Relaxed structures from a DFT study of the Mo vacancy at the top of the slip by 1/2[1-11] on (110) in Mo (Im-3m)

They can include metastable forms and reference structures, such as a clean host or a free molecule. Learned potentials proposed many of the starting structures, and made any amorphous part.

A guest at one site (Mo119), relaxed in r2SCAN with the slip held:
119
Lattice="7.2765 -5.1453 0 1.8191 10.2905 0 0.4548 -1.2863 22.4573" pbc="T T T"
Mo 5.457 -3.86 1.031
Mo 1.818 -1.285 1.03
Mo 4.549 -1.288 1.031
Mo 7.277 -1.287 1.03
Mo 0.91 1.286 1.032
Mo 3.639 1.286 1.031
Mo 6.367 1.287 1.034
Mo 2.729 3.859 1.028
Mo 5.457 3.859 1.031
Mo 8.186 3.859 1.029
Mo 1.819 6.432 1.03
Mo 4.547 6.432 1.037
Mo 7.278 -5.144 3.267
Mo 3.638 -2.571 3.262
Mo 6.366 -2.571 3.264
Mo 2.73 -0.002 3.264
Mo 5.458 0 3.263
Mo 8.192 -0.003 3.267
Mo 1.817 2.572 3.267
Mo 4.543 2.575 3.267
Mo 7.276 2.573 3.263
Mo 3.639 5.145 3.264
Mo 6.372 5.142 3.267
Mo 2.722 7.72 3.268
Mo 5.454 -3.856 5.496
Mo 1.823 -1.29 5.497
Mo 4.549 -1.286 5.509
Mo 7.272 -1.284 5.496
Mo 0.91 1.286 5.494
Mo 3.642 1.283 5.495
Mo 6.371 1.292 5.491
Mo 2.724 3.852 5.512
Mo 5.458 3.858 5.504
Mo 8.19 3.867 5.512
Mo 1.818 6.432 5.5
Mo 4.544 6.427 5.491
Mo 7.277 -5.14 7.739
Mo 3.644 -2.574 7.724
Mo 6.399 -2.594 7.728
Mo 2.698 0.02 7.727
Mo 5.453 0.001 7.724
Mo 8.182 -0.001 7.722
Mo 1.816 2.567 7.737
Mo 4.551 2.566 7.724
Mo 7.271 2.562 7.718
Mo 3.645 5.157 7.715
Mo 6.363 5.152 7.724
Mo 2.732 7.72 7.721
Mo 4.55 -1.284 9.895
Mo 7.296 -1.343 9.922
Mo 1.803 -1.239 9.919
Mo 6.389 1.257 9.947
Mo 2.719 3.844 9.918
Mo 5.455 3.861 9.925
Mo 8.195 3.876 9.921
Mo 1.819 6.431 9.94
Mo 4.525 6.463 9.945
Mo 5.495 -3.856 9.971
Mo 3.599 1.285 9.965
Mo 6.84 -3.843 12.232
Mo 2.254 1.273 12.229
Mo 3.176 -1.259 12.319
Mo 5.917 -1.313 12.322
Mo 4.094 3.857 12.342
Mo 6.823 3.857 12.345
Mo 4.997 1.295 12.354
Mo 7.723 1.276 12.37
Mo 1.376 3.893 12.357
Mo 3.194 6.441 12.368
Mo 5.918 6.42 12.356
Mo 2.261 8.973 12.359
Mo 5.016 -2.578 14.54
Mo 7.731 -2.582 14.535
Mo 1.365 0.008 14.534
Mo 4.079 0.005 14.537
Mo 6.817 0.001 14.571
Mo 3.172 2.576 14.554
Mo 5.907 2.576 14.568
Mo 8.638 2.572 14.573
Mo 2.278 5.145 14.573
Mo 5.006 5.143 14.568
Mo 7.742 5.141 14.554
Mo 4.098 7.718 14.57
Mo 6.824 -3.857 16.777
Mo 3.186 -1.286 16.779
Mo 5.909 -1.287 16.778
Mo 2.271 1.284 16.776
Mo 4.999 1.288 16.787
Mo 7.73 1.285 16.791
Mo 1.364 3.857 16.785
Mo 4.092 3.856 16.789
Mo 6.824 3.862 16.789
Mo 3.185 6.432 16.792
Mo 5.914 6.43 16.787
Mo 2.275 9.007 16.785
Mo 5.004 -2.572 19.019
Mo 7.731 -2.574 19.017
Mo 1.365 0.001 19.018
Mo 4.091 -0.001 19.018
Mo 6.823 -0.003 19.019
Mo 3.183 2.574 19.021
Mo 5.911 2.571 19.022
Mo 8.64 2.572 19.024
Mo 2.274 5.145 19.023
Mo 5.004 5.147 19.023
Mo 7.733 5.146 19.02
Mo 4.092 7.72 19.019
Mo 6.822 -3.859 21.253
Mo 3.183 -1.286 21.254
Mo 5.913 -1.287 21.251
Mo 2.274 1.286 21.253
Mo 5.005 1.286 21.252
Mo 7.73 1.286 21.254
Mo 1.364 3.859 21.254
Mo 4.093 3.858 21.255
Mo 6.82 3.859 21.257
Mo 3.185 6.431 21.256
Mo 5.912 6.432 21.252
Mo 2.273 9.005 21.253

A guest at one site (Mo119), relaxed in r2SCAN with the slip held:
119
Lattice="7.2765 -5.1453 0 1.8191 10.2905 0 0.4548 -1.2863 22.4573" pbc="T T T"
Mo 5.457 -3.859 1.035
Mo 1.82 -1.287 1.034
Mo 4.547 -1.287 1.034
Mo 7.281 -1.29 1.036
Mo 0.908 1.285 1.038
Mo 3.635 1.29 1.037
Mo 6.366 1.286 1.033
Mo 2.729 3.86 1.032
Mo 5.461 3.856 1.037
Mo 8.187 3.86 1.037
Mo 1.814 6.435 1.037
Mo 4.548 6.432 1.034
Mo 7.277 -5.146 3.27
Mo 3.639 -2.572 3.277
Mo 6.364 -2.571 3.261
Mo 2.73 -0.002 3.261
Mo 5.463 0.004 3.261
Mo 8.186 0 3.271
Mo 1.813 2.564 3.281
Mo 4.547 2.573 3.271
Mo 7.282 2.582 3.281
Mo 3.634 5.141 3.26
Mo 6.366 5.147 3.261
Mo 2.731 7.716 3.262
Mo 5.476 -3.874 5.514
Mo 1.801 -1.272 5.514
Mo 4.547 -1.287 5.486
Mo 7.272 -1.288 5.496
Mo 0.905 1.282 5.505
Mo 3.64 1.279 5.495
Mo 6.362 1.279 5.492
Mo 2.734 3.867 5.492
Mo 5.455 3.865 5.495
Mo 8.191 3.864 5.505
Mo 1.823 6.433 5.496
Mo 4.549 6.432 5.487
Mo 3.637 -2.574 7.701
Mo 6.368 -2.584 7.703
Mo 2.712 0 7.711
Mo 5.45 -0.012 7.71
Mo 8.187 0 7.711
Mo 1.812 2.561 7.696
Mo 4.548 2.573 7.709
Mo 7.284 2.585 7.695
Mo 6.384 5.146 7.711
Mo 3.645 5.155 7.711
Mo 2.726 7.73 7.703
Mo 5.48 -3.88 9.87
Mo 1.796 -1.267 9.871
Mo 4.538 -1.282 9.932
Mo 7.281 -1.298 9.916
Mo 0.874 1.286 9.893
Mo 3.633 1.289 9.912
Mo 6.366 1.283 9.926
Mo 2.73 3.863 9.927
Mo 5.461 3.852 9.917
Mo 8.225 3.864 9.892
Mo 1.814 6.444 9.916
Mo 4.557 6.427 9.934
Mo 6.829 -3.85 12.325
Mo 3.176 -1.29 12.33
Mo 2.27 1.275 12.327
Mo 5.001 1.287 12.349
Mo 7.733 1.285 12.345
Mo 1.362 3.86 12.345
Mo 6.827 3.869 12.329
Mo 5.922 6.436 12.332
Mo 2.263 8.993 12.327
Mo 5.914 -1.275 12.355
Mo 4.095 3.86 12.352
Mo 3.181 6.421 12.355
Mo 5.003 -2.574 14.562
Mo 7.734 -2.575 14.568
Mo 1.364 -0.002 14.558
Mo 4.09 0.002 14.565
Mo 6.823 0.001 14.571
Mo 3.181 2.571 14.566
Mo 5.914 2.575 14.567
Mo 8.641 2.575 14.567
Mo 2.272 5.145 14.573
Mo 5.004 5.143 14.565
Mo 7.733 5.147 14.561
Mo 4.093 7.718 14.563
Mo 6.822 -3.86 16.789
Mo 3.184 -1.287 16.791
Mo 5.913 -1.286 16.792
Mo 2.275 1.285 16.793
Mo 5.002 1.287 16.793
Mo 7.731 1.287 16.797
Mo 1.364 3.857 16.794
Mo 4.094 3.858 16.795
Mo 6.821 3.86 16.791
Mo 3.184 6.431 16.791
Mo 5.911 6.433 16.792
Mo 2.274 9.005 16.791
Mo 5.003 -2.573 19.025
Mo 7.732 -2.571 19.028
Mo 1.364 -0.001 19.026
Mo 4.094 0 19.027
Mo 6.822 -0.001 19.025
Mo 3.184 2.572 19.026
Mo 5.911 2.573 19.029
Mo 8.639 2.572 19.026
Mo 2.275 5.145 19.029
Mo 5.002 5.145 19.026
Mo 7.732 5.146 19.026
Mo 4.093 7.719 19.027
Mo 6.823 -3.86 21.259
Mo 3.182 -1.287 21.259
Mo 5.913 -1.286 21.262
Mo 2.275 1.287 21.256
Mo 5.003 1.286 21.257
Mo 7.731 1.286 21.258
Mo 1.364 3.859 21.256
Mo 4.093 3.859 21.263
Mo 6.821 3.859 21.259
Mo 3.182 6.431 21.258
Mo 5.913 6.432 21.258
Mo 2.274 9.005 21.259

A guest at one site (Mo119), relaxed in r2SCAN with the slip held:
119
Lattice="7.2765 -5.1453 0 1.8191 10.2905 0 0.4548 -1.2863 22.4573" pbc="T T T"
Mo 5.455 -3.858 1.033
Mo 1.822 -1.287 1.033
Mo 4.547 -1.286 1.049
Mo 7.273 -1.286 1.033
Mo 0.911 1.286 1.04
Mo 3.64 1.284 1.033
Mo 6.371 1.291 1.032
Mo 5.457 3.859 1.041
Mo 1.819 6.432 1.043
Mo 4.545 6.426 1.032
Mo 2.723 3.849 1.052
Mo 8.192 3.869 1.052
Mo 7.279 -5.141 3.273
Mo 3.639 -2.57 3.255
Mo 6.391 -2.588 3.284
Mo 2.706 0.016 3.285
Mo 5.457 -0.002 3.254
Mo 8.183 -0.002 3.267
Mo 1.813 2.568 3.274
Mo 4.549 2.568 3.267
Mo 7.27 2.565 3.262
Mo 3.645 5.153 3.262
Mo 6.367 5.151 3.267
Mo 2.733 7.72 3.266
Mo 5.469 -3.854 5.482
Mo 1.818 -1.272 5.483
Mo 4.549 -1.286 5.48
Mo 7.276 -1.301 5.485
Mo 3.626 1.282 5.481
Mo 6.361 1.276 5.481
Mo 2.72 3.845 5.479
Mo 5.457 3.858 5.485
Mo 8.196 3.873 5.48
Mo 1.819 6.431 5.482
Mo 4.554 6.443 5.481
Mo 7.283 -5.13 7.683
Mo 3.641 -2.572 7.708
Mo 6.391 -2.591 7.669
Mo 2.705 0.017 7.669
Mo 5.454 0.001 7.707
Mo 8.182 -0.002 7.69
Mo 1.813 2.558 7.682
Mo 4.551 2.565 7.688
Mo 7.274 2.565 7.697
Mo 3.641 5.152 7.697
Mo 6.364 5.153 7.688
Mo 2.734 7.72 7.69
Mo 5.46 -3.87 9.931
Mo 1.826 -1.277 9.917
Mo 4.549 -1.288 9.89
Mo 7.268 -1.293 9.917
Mo 0.91 1.286 9.914
Mo 3.638 1.296 9.931
Mo 6.374 1.29 9.923
Mo 2.721 3.848 9.881
Mo 5.456 3.859 9.902
Mo 8.194 3.872 9.88
Mo 1.819 6.431 9.913
Mo 4.541 6.427 9.924
Mo 3.188 -1.282 12.346
Mo 5.908 -1.291 12.346
Mo 1.367 3.862 12.338
Mo 4.089 3.851 12.33
Mo 6.827 3.865 12.329
Mo 2.272 9 12.339
Mo 6.823 -3.855 12.355
Mo 2.272 1.284 12.353
Mo 5.005 1.289 12.357
Mo 7.73 1.283 12.353
Mo 3.184 6.436 12.353
Mo 5.909 6.429 12.358
Mo 5.002 -2.571 14.575
Mo 7.731 -2.574 14.571
Mo 1.365 0 14.573
Mo 4.093 -0.001 14.573
Mo 6.824 -0.003 14.573
Mo 3.182 2.575 14.573
Mo 5.911 2.574 14.567
Mo 8.637 2.575 14.572
Mo 2.276 5.143 14.569
Mo 5.004 5.144 14.569
Mo 7.732 5.143 14.569
Mo 4.091 7.721 14.571
Mo 6.822 -3.859 16.797
Mo 3.183 -1.286 16.799
Mo 5.912 -1.286 16.797
Mo 2.273 1.287 16.799
Mo 5.005 1.287 16.798
Mo 7.732 1.287 16.794
Mo 1.364 3.86 16.799
Mo 4.093 3.857 16.794
Mo 6.82 3.86 16.799
Mo 3.184 6.431 16.798
Mo 5.911 6.431 16.796
Mo 2.274 9.004 16.797
Mo 5.003 -2.572 19.033
Mo 7.733 -2.572 19.032
Mo 1.364 0 19.032
Mo 4.092 0 19.032
Mo 6.822 0.001 19.036
Mo 3.185 2.572 19.029
Mo 5.911 2.573 19.028
Mo 8.641 2.572 19.03
Mo 2.274 5.145 19.028
Mo 5.002 5.146 19.036
Mo 7.731 5.144 19.031
Mo 4.092 7.717 19.032
Mo 6.822 -3.859 21.263
Mo 3.185 -1.286 21.262
Mo 5.911 -1.288 21.261
Mo 2.272 1.285 21.267
Mo 4.999 1.29 21.265
Mo 7.731 1.285 21.26
Mo 1.369 3.856 21.264
Mo 4.093 3.86 21.261
Mo 6.826 3.856 21.264
Mo 3.179 6.434 21.266
Mo 5.912 6.433 21.261
Mo 2.274 9.005 21.266

A guest at one site (Mo119), relaxed in r2SCAN with the slip held:
119
Lattice="7.2765 -5.1453 0 1.8191 10.2905 0 0.4548 -1.2863 22.4573" pbc="T T T"
Mo 4.547 -1.289 1.027
Mo 7.273 -1.289 1.039
Mo 0.906 1.281 1.044
Mo 3.638 1.282 1.038
Mo 6.36 1.279 1.033
Mo 2.735 3.867 1.033
Mo 5.458 3.863 1.038
Mo 8.191 3.866 1.045
Mo 1.823 6.433 1.039
Mo 4.549 6.434 1.027
Mo 5.479 -3.875 1.058
Mo 1.797 -1.27 1.058
Mo 2.715 -0.004 3.25
Mo 3.637 -2.573 3.253
Mo 6.369 -2.59 3.254
Mo 5.451 -0.009 3.254
Mo 8.186 0 3.253
Mo 1.808 2.556 3.253
Mo 4.548 2.573 3.254
Mo 7.288 2.589 3.253
Mo 3.644 5.154 3.254
Mo 6.381 5.151 3.251
Mo 2.727 7.735 3.253
Mo 5.479 -3.874 5.448
Mo 1.798 -1.271 5.449
Mo 4.548 -1.289 5.48
Mo 7.272 -1.289 5.469
Mo 0.907 1.281 5.463
Mo 3.638 1.282 5.468
Mo 6.362 1.279 5.475
Mo 2.734 3.866 5.475
Mo 5.458 3.863 5.468
Mo 8.189 3.864 5.461
Mo 1.823 6.434 5.468
Mo 4.548 6.434 5.481
Mo 7.277 -5.145 7.687
Mo 3.638 -2.573 7.68
Mo 6.365 -2.571 7.699
Mo 2.732 -0.005 7.698
Mo 5.46 0.003 7.696
Mo 8.186 0.001 7.689
Mo 1.813 2.564 7.674
Mo 4.548 2.572 7.689
Mo 7.283 2.581 7.675
Mo 3.635 5.142 7.696
Mo 6.364 5.15 7.698
Mo 2.731 7.716 7.698
Mo 5.456 -3.857 9.915
Mo 1.819 -1.287 9.914
Mo 4.547 -1.289 9.923
Mo 7.284 -1.29 9.911
Mo 0.91 1.287 9.912
Mo 3.633 1.292 9.912
Mo 6.365 1.286 9.923
Mo 2.731 3.86 9.921
Mo 5.464 3.852 9.911
Mo 8.186 3.858 9.91
Mo 1.813 6.437 9.914
Mo 4.547 6.432 9.921
Mo 6.825 -3.858 12.349
Mo 5.915 -1.284 12.348
Mo 6.818 3.862 12.348
Mo 3.182 6.43 12.35
Mo 2.272 9.005 12.349
Mo 3.181 -1.289 12.352
Mo 2.276 1.284 12.352
Mo 5.004 1.281 12.35
Mo 7.732 1.287 12.357
Mo 1.365 3.856 12.352
Mo 4.092 3.863 12.352
Mo 5.913 6.435 12.352
Mo 5.003 -2.573 14.575
Mo 7.732 -2.571 14.577
Mo 1.364 -0.001 14.576
Mo 4.095 -0.001 14.577
Mo 6.822 0 14.573
Mo 3.183 2.571 14.574
Mo 5.911 2.575 14.58
Mo 8.639 2.573 14.575
Mo 2.275 5.145 14.578
Mo 5.003 5.145 14.574
Mo 7.731 5.147 14.576
Mo 4.092 7.718 14.577
Mo 6.822 -3.86 16.802
Mo 3.182 -1.286 16.802
Mo 5.913 -1.286 16.806
Mo 2.275 1.287 16.8
Mo 5.003 1.285 16.798
Mo 7.732 1.287 16.801
Mo 1.365 3.857 16.798
Mo 4.092 3.86 16.807
Mo 6.822 3.858 16.801
Mo 3.182 6.432 16.801
Mo 5.913 6.432 16.803
Mo 2.274 9.005 16.802
Mo 5.002 -2.574 19.034
Mo 7.736 -2.574 19.038
Mo 1.363 -0.002 19.039
Mo 4.089 0.003 19.037
Mo 6.821 -0.001 19.034
Mo 3.183 2.573 19.033
Mo 5.916 2.57 19.038
Mo 8.641 2.574 19.039
Mo 2.27 5.149 19.038
Mo 5.003 5.145 19.033
Mo 7.731 5.146 19.035
Mo 4.095 7.718 19.035
Mo 6.818 -3.858 21.261
Mo 3.187 -1.288 21.261
Mo 5.917 -1.282 21.262
Mo 2.268 1.278 21.28
Mo 5.002 1.287 21.27
Mo 7.737 1.294 21.28
Mo 1.364 3.859 21.271
Mo 4.089 3.855 21.262
Mo 6.819 3.86 21.261
Mo 3.187 6.43 21.261
Mo 5.912 6.432 21.277
Mo 2.274 9.004 21.269

A guest at one site (Mo119), relaxed in r2SCAN with the slip held:
119
Lattice="7.2765 -5.1453 0 1.8191 10.2905 0 0.4548 -1.2863 22.4573" pbc="T T T"
Mo 5.471 -3.856 1.026
Mo 1.818 -1.269 1.024
Mo 4.548 -1.286 1.025
Mo 7.277 -1.302 1.026
Mo 3.623 1.283 1.023
Mo 6.36 1.277 1.025
Mo 2.718 3.844 1.024
Mo 5.457 3.858 1.026
Mo 8.198 3.874 1.024
Mo 1.819 6.431 1.024
Mo 4.555 6.442 1.025
Mo 7.28 -5.14 3.233
Mo 6.39 -2.588 3.221
Mo 2.705 0.015 3.221
Mo 8.183 -0.002 3.239
Mo 1.816 2.567 3.23
Mo 4.547 2.568 3.239
Mo 7.271 2.564 3.245
Mo 6.367 5.15 3.239
Mo 3.644 5.153 3.245
Mo 2.733 7.72 3.239
Mo 3.638 -2.569 3.251
Mo 5.457 -0.002 3.25
Mo 5.455 -3.856 5.475
Mo 1.821 -1.287 5.476
Mo 4.548 -1.287 5.461
Mo 7.275 -1.284 5.475
Mo 0.909 1.286 5.467
Mo 3.64 1.284 5.474
Mo 6.37 1.291 5.475
Mo 2.722 3.85 5.455
Mo 5.458 3.859 5.465
Mo 8.193 3.867 5.455
Mo 1.819 6.431 5.466
Mo 4.545 6.426 5.475
Mo 7.277 -5.144 7.693
Mo 3.638 -2.57 7.698
Mo 6.366 -2.574 7.696
Mo 2.729 0 7.696
Mo 5.458 -0.001 7.698
Mo 8.191 -0.005 7.691
Mo 1.82 2.572 7.694
Mo 4.543 2.577 7.692
Mo 7.276 2.573 7.697
Mo 3.639 5.146 7.698
Mo 6.372 5.141 7.692
Mo 2.723 7.72 7.692
Mo 5.456 -3.857 9.919
Mo 1.817 -1.286 9.921
Mo 4.547 -1.286 9.918
Mo 7.279 -1.283 9.921
Mo 0.907 1.284 9.921
Mo 3.639 1.289 9.92
Mo 6.367 1.287 9.91
Mo 2.731 3.856 9.924
Mo 5.46 3.86 9.926
Mo 8.183 3.856 9.925
Mo 1.819 6.433 9.925
Mo 4.548 6.428 9.913
Mo 6.822 -3.857 12.355
Mo 3.184 -1.288 12.354
Mo 5.913 -1.286 12.353
Mo 2.275 1.287 12.355
Mo 5.007 1.286 12.353
Mo 7.735 1.285 12.352
Mo 1.362 3.859 12.359
Mo 4.091 3.86 12.356
Mo 6.82 3.86 12.363
Mo 3.182 6.432 12.36
Mo 5.909 6.428 12.35
Mo 2.273 9.007 12.356
Mo 5.002 -2.573 14.582
Mo 7.732 -2.573 14.581
Mo 1.364 0 14.58
Mo 4.093 0.001 14.579
Mo 6.82 0.001 14.585
Mo 3.184 2.572 14.579
Mo 5.913 2.572 14.577
Mo 8.641 2.572 14.582
Mo 2.275 5.146 14.576
Mo 5.002 5.145 14.587
Mo 7.731 5.145 14.58
Mo 4.093 7.718 14.579
Mo 6.822 -3.86 16.806
Mo 3.184 -1.286 16.806
Mo 5.912 -1.287 16.804
Mo 2.273 1.285 16.809
Mo 4.999 1.29 16.808
Mo 7.731 1.285 16.803
Mo 1.368 3.856 16.808
Mo 4.093 3.859 16.804
Mo 6.825 3.856 16.809
Mo 3.179 6.435 16.81
Mo 5.912 6.433 16.804
Mo 2.275 9.006 16.809
Mo 5.003 -2.573 19.049
Mo 7.728 -2.571 19.034
Mo 1.365 0 19.043
Mo 4.095 -0.002 19.034
Mo 6.826 0.006 19.035
Mo 5.912 2.572 19.043
Mo 2.274 5.145 19.043
Mo 4.998 5.14 19.035
Mo 7.729 5.148 19.034
Mo 4.096 7.716 19.035
Mo 3.175 2.563 19.053
Mo 8.649 2.582 19.054
Mo 6.845 -3.874 21.286
Mo 3.161 -1.271 21.287
Mo 5.911 -1.289 21.256
Mo 2.271 1.282 21.273
Mo 5.002 1.282 21.267
Mo 7.724 1.277 21.262
Mo 1.361 3.857 21.268
Mo 4.1 3.867 21.261
Mo 6.823 3.864 21.267
Mo 3.188 6.434 21.267
Mo 5.913 6.434 21.256
Mo 2.275 9.008 21.273
